Relaxed structures from a DFT study of a free-standing 1.26 nm thick (10-10) film of WC (P-6m2); 10 atomic layers, unlike faces with the top one C-terminated

They can include metastable forms, forms that only their symmetry keeps from distorting, and reference structures, such as a clean host or a free molecule. Many lattices were held, and may come from another functional.

A film (5 C and 5 W atoms), relaxed in PBEsol:
10
Lattice="2.8405 0 0 0 2.9164 0 0 0 25.9" pbc="T T F"
W 0 0 7.589
C 1.42 1.458 8.359
W 0 1.458 10.042
C 1.42 0 10.879
W 0 0 12.551
C 1.42 1.458 13.381
W 0 1.458 15.056
C 1.42 0 15.879
W 0 0 17.583
C 1.42 1.458 18.181

A film (5 C and 5 W atoms, net moment 0.4 μB), relaxed in r2SCAN:
10
Lattice="2.8405 0 0 0 2.9164 0 0 0 25.9" pbc="T T F"
W 0 0 7.548
C 1.42 1.458 8.325
W 0 1.458 10.017
C 1.42 0 10.862
W 0 0 12.545
C 1.42 1.458 13.384
W 0 1.458 15.07
C 1.42 0 15.904
W 0 0 17.612
C 1.42 1.458 18.233
